Relaxed structures: NiBi

In NiBi, one Ni atom in 12 was replaced by Al, Mn or Fe. All runs used one cell of 24 atoms, in which the atoms and the lattice relaxed.

NiBi (Cmcm), relaxed in r2SCAN:
{"group": "Cmcm", "cell": {"a": 3.721, "b": 10.024, "c": 4.006}, "sites": [["Bi", "4c", 0, 0.361, 0.25], ["Ni", "4c", 0, 0.0758, 0.25]]}

NiBi (Cmcm), relaxed in PBEsol:
{"group": "Cmcm", "cell": {"a": 3.688, "b": 9.959, "c": 3.977}, "sites": [["Bi", "4c", 0, 0.3599, 0.25], ["Ni", "4c", 0, 0.076, 0.25]]}

Al substituting for Ni in NiBi (Cmcm), 1 in 12, relaxed in r2SCAN:
{"group": "Imm2", "cell": {"a": 8.133, "b": 11.413, "c": 9.943}, "sites": [["Al", "2b", 0, 0.5, 0.0536], ["Bi", "2a", 0, 0, 0.264], ["Bi", "2b", 0, 0.5, 0.7568], ["Bi", "4c", 0.246, 0, 0.9856], ["Bi", "4d", 0, 0.1678, 0.7633], ["Bi", "4d", 0, 0.3268, 0.2709], ["Bi", "8e", 0.2412, 0.1764, 0.4861], ["Ni", "2a", 0, 0, 0.5541], ["Ni", "4c", 0.2432, 0.5, 0.185], ["Ni", "4d", 0, 0.1682, 0.0518], ["Ni", "4d", 0, 0.3362, 0.5518], ["Ni", "8e", 0.2498, 0.3352, 0.7025]]}

Al substituting for Ni in NiBi (Cmcm), 1 in 12, relaxed in PBEsol:
{"group": "Imm2", "cell": {"a": 8.041, "b": 11.306, "c": 9.913}, "sites": [["Al", "2b", 0, 0.5, 0.0532], ["Bi", "2a", 0, 0, 0.2649], ["Bi", "2b", 0, 0.5, 0.7581], ["Bi", "4c", 0.2454, 0, 0.9835], ["Bi", "4d", 0, 0.1679, 0.7649], ["Bi", "4d", 0, 0.3277, 0.2715], ["Bi", "8e", 0.2399, 0.1759, 0.4851], ["Ni", "2a", 0, 0, 0.5515], ["Ni", "4c", 0.2453, 0.5, 0.1883], ["Ni", "4d", 0, 0.1691, 0.0513], ["Ni", "4d", 0, 0.338, 0.551], ["Ni", "8e", 0.2497, 0.3354, 0.7027]]}

Mn substituting for Ni in NiBi (Cmcm), 1 in 12, spin-polarized, relaxed in r2SCAN:
{"group": "Imm2", "cell": {"a": 8.089, "b": 11.277, "c": 10.039}, "sites": [["Bi", "2a", 0, 0, 0.2625], ["Bi", "2b", 0, 0.5, 0.7545], ["Bi", "4c", 0.2439, 0, 0.9881], ["Bi", "4d", 0, 0.1692, 0.7658], ["Bi", "4d", 0, 0.3313, 0.269], ["Bi", "8e", 0.2405, 0.1727, 0.4849], ["Mn", "2b", 0, 0.5, 0.049], ["Ni", "2a", 0, 0, 0.5546], ["Ni", "4c", 0.2493, 0.5, 0.1935], ["Ni", "4d", 0, 0.1743, 0.0506], ["Ni", "4d", 0, 0.3335, 0.5505], ["Ni", "8e", 0.2492, 0.1673, 0.2011]]}

Mn substituting for Ni in NiBi (Cmcm), 1 in 12, spin-polarized, relaxed in PBEsol:
{"group": "Imm2", "cell": {"a": 7.982, "b": 11.128, "c": 9.994}, "sites": [["Bi", "2a", 0, 0, 0.2637], ["Bi", "2b", 0, 0.5, 0.7603], ["Bi", "4c", 0.2451, 0, 0.9862], ["Bi", "4d", 0, 0.1687, 0.7663], ["Bi", "4d", 0, 0.3323, 0.2686], ["Bi", "8e", 0.2436, 0.1697, 0.4835], ["Mn", "2b", 0, 0.5, 0.0517], ["Ni", "2a", 0, 0, 0.5522], ["Ni", "4c", 0.2498, 0.5, 0.1976], ["Ni", "4d", 0, 0.1741, 0.0495], ["Ni", "4d", 0, 0.3338, 0.5495], ["Ni", "8e", 0.2496, 0.1668, 0.2007]]}

Fe substituting for Ni in NiBi (Cmcm), 1 in 12, spin-polarized, relaxed in r2SCAN:
{"group": "Imm2", "cell": {"a": 8.025, "b": 11.221, "c": 10.071}, "sites": [["Bi", "2a", 0, 0, 0.4912], ["Bi", "2b", 0, 0.5, 0.988], ["Bi", "4c", 0.2459, 0.5, 0.262], ["Bi", "4d", 0, 0.1678, 0.9826], ["Bi", "4d", 0, 0.3315, 0.4855], ["Bi", "8e", 0.2453, 0.3308, 0.766], ["Fe", "2a", 0, 0, 0.1953], ["Ni", "2b", 0, 0.5, 0.6969], ["Ni", "4c", 0.2491, 0, 0.0532], ["Ni", "4d", 0, 0.1671, 0.6997], ["Ni", "4d", 0, 0.3256, 0.2009], ["Ni", "8e", 0.2492, 0.3333, 0.0492]]}

Fe substituting for Ni in NiBi (Cmcm), 1 in 12, spin-polarized, relaxed in PBEsol:
{"group": "Imm2", "cell": {"a": 7.955, "b": 11.095, "c": 9.98}, "sites": [["Bi", "2a", 0, 0, 0.2642], ["Bi", "2b", 0, 0.5, 0.7643], ["Bi", "4c", 0.2476, 0, 0.9856], ["Bi", "4d", 0, 0.1678, 0.7656], ["Bi", "4d", 0, 0.3325, 0.2662], ["Bi", "8e", 0.2482, 0.1674, 0.4837], ["Fe", "2b", 0, 0.5, 0.0535], ["Ni", "2a", 0, 0, 0.5509], ["Ni", "4c", 0.2495, 0.5, 0.1994], ["Ni", "4d", 0, 0.1712, 0.0491], ["Ni", "4d", 0, 0.3326, 0.5489], ["Ni", "8e", 0.2498, 0.3341, 0.7007]]}
